Relaxed crystal structures

Ho2NBr3 (C2/m), relaxed in optB86b-vdW:
{"group": "C2/m", "cell": {"a": 16.802, "b": 3.819, "c": 10.943, "beta": 121.46}, "sites": [["Ho", "4i", 0.0802, 0, 0.4551], ["Ho", "4i", 0.3656, 0, 0.2136], ["N", "4i", 0.0742, 0, 0.6543], ["Br", "4i", 0.1627, 0, 0.0158], ["Br", "4i", 0.2753, 0, 0.383], ["Br", "4i", 0.4524, 0, 0.7621]]}

ThNBr (P4/nmm), relaxed in optB86b-vdW:
{"group": "P4/nmm", "origin": 2, "cell": {"a": 4.098, "c": 7.52}, "sites": [["Th", "2c", 0.25, 0.25, 0.1529], ["N", "2a", 0.75, 0.25, 0], ["Br", "2c", 0.25, 0.25, 0.6317]]}

ThNF (R-3m), relaxed in optB86b-vdW:
{"group": "R-3m", "cell": {"a": 4.001, "c": 20.314}, "sites": [["Th", "6c", 0, 0, 0.2388], ["N", "6c", 0, 0, 0.1223], ["F", "6c", 0, 0, 0.3681]]}

SiNF (Pca21), relaxed in optB86b-vdW:
{"group": "Pca2_1", "cell": {"a": 5.647, "b": 5.015, "c": 4.959}, "sites": [["Si", "4a", 0.3909, 0.1145, 0.2815], ["N", "4a", 0.3695, 0.0253, 0.6174], ["F", "4a", 0.4082, 0.4327, 0.2595]]}

Si2O2NF (Cc), relaxed in optB86b-vdW:
{"group": "Cc", "cell": {"a": 5.22, "b": 14.416, "c": 4.821, "beta": 120.67}, "sites": [["Si", "4a", 0, 0.0583, 0], ["Si", "4a", 0.6824, 0.1242, 0.343], ["N", "4a", 0.9249, 0.05, 0.3078], ["O", "4a", 0.7778, 0.1328, 0.7226], ["O", "4a", 0.3436, 0.0863, 0.1265], ["F", "4a", 0.7018, 0.2236, 0.2139]]}

Si2O2NF (P21), relaxed in optB86b-vdW:
{"group": "P2_1", "cell": {"a": 5.265, "b": 4.873, "c": 5.839, "beta": 93.64}, "sites": [["Si", "2a", 0.8403, -0.0134, 0.0124], ["Si", "2a", 0.6895, 0.5, 0.2575], ["N", "2a", 0.8893, 0.3288, 0.0814], ["O", "2a", 0.76, 0.8252, 0.2441], ["O", "2a", 0.6069, 0.9386, 0.817], ["F", "2a", 0.7331, 0.4066, 0.5184]]}

PON (I212121), relaxed in optB86b-vdW:
{"group": "I2_12_12_1", "cell": {"a": 4.417, "b": 4.734, "c": 7.052}, "sites": [["P", "4c", 0, 0.25, 0.1393], ["N", "4a", 0.156, 0, 0.25], ["O", "4b", 0.25, 0.3856, 0]]}

SiNF (Pmn21), relaxed in optB86b-vdW:
{"group": "Pmn2_1", "cell": {"a": 2.912, "b": 4.905, "c": 4.859}, "sites": [["Si", "2a", 0, 0.1109, 0], ["N", "2a", 0, 0.9834, 0.667], ["F", "2a", 0, 0.4372, -0.0263]]}

BPN2F2 (P21), relaxed in optB86b-vdW:
{"group": "P2_1", "cell": {"a": 5.132, "b": 4.507, "c": 5.668, "beta": 90.96}, "sites": [["B", "2a", 0.4111, 0.2815, 0.1038], ["P", "2a", 0.1179, 0.7747, 0.1059], ["N", "2a", 0.3875, 0.618, 0.0518], ["N", "2a", 0.1308, 0.1266, 0.0402], ["F", "2a", 0.4561, 0.2226, 0.3414], ["F", "2a", 0.0493, 0.7407, 0.37]]}

BPN2F2 (Pc), relaxed in optB86b-vdW:
{"group": "Pc", "cell": {"a": 5.578, "b": 5.11, "c": 4.514, "beta": 90.49}, "sites": [["P", "2a", 0.106, 0.1599, 0.28], ["B", "2a", 0.8887, 0.3606, 0.7897], ["N", "2a", 0.0583, 0.132, 0.635], ["N", "2a", 0.9541, 0.3848, 0.1239], ["F", "2a", 0.3787, 0.2091, 0.2378], ["F", "2a", 0.6538, 0.2897, 0.7404]]}

BPN2F2 (Pc), relaxed in optB86b-vdW:
{"group": "Pc", "cell": {"a": 4.5, "b": 5.683, "c": 5.114, "beta": 90}, "sites": [["B", "2a", 0.2815, 0.1057, 0.395], ["P", "2a", 0.7981, 0.1059, 0.0963], ["N", "2a", 0.6261, 0.0482, 0.3707], ["N", "2a", 0.1428, 0.0498, 0.1181], ["F", "2a", 0.2427, 0.3422, 0.4541], ["F", "2a", 0.7261, 0.3676, 0.0402]]}

BPN2F2 (P-421m), relaxed in optB86b-vdW:
{"group": "P-42_1m", "cell": {"a": 3.823, "c": 7.899}, "sites": [["B", "2a", 0, 0, 0], ["P", "2c", 0, 0.5, 0.2265], ["N", "4e", 0.2415, 0.7415, 0.1106], ["F", "4e", 0.283, 0.783, 0.6451]]}

BPN2F2 (P21), relaxed in r2SCAN:
{"group": "P2_1", "cell": {"a": 5.126, "b": 4.487, "c": 5.908, "beta": 90.85}, "sites": [["B", "2a", 0.4106, 0.2815, 0.0984], ["P", "2a", 0.1181, 0.774, 0.1001], ["N", "2a", 0.3863, 0.6176, 0.0477], ["N", "2a", 0.1299, 0.124, 0.0355], ["F", "2a", 0.4507, 0.2243, 0.3249], ["F", "2a", 0.0539, 0.7433, 0.352]]}
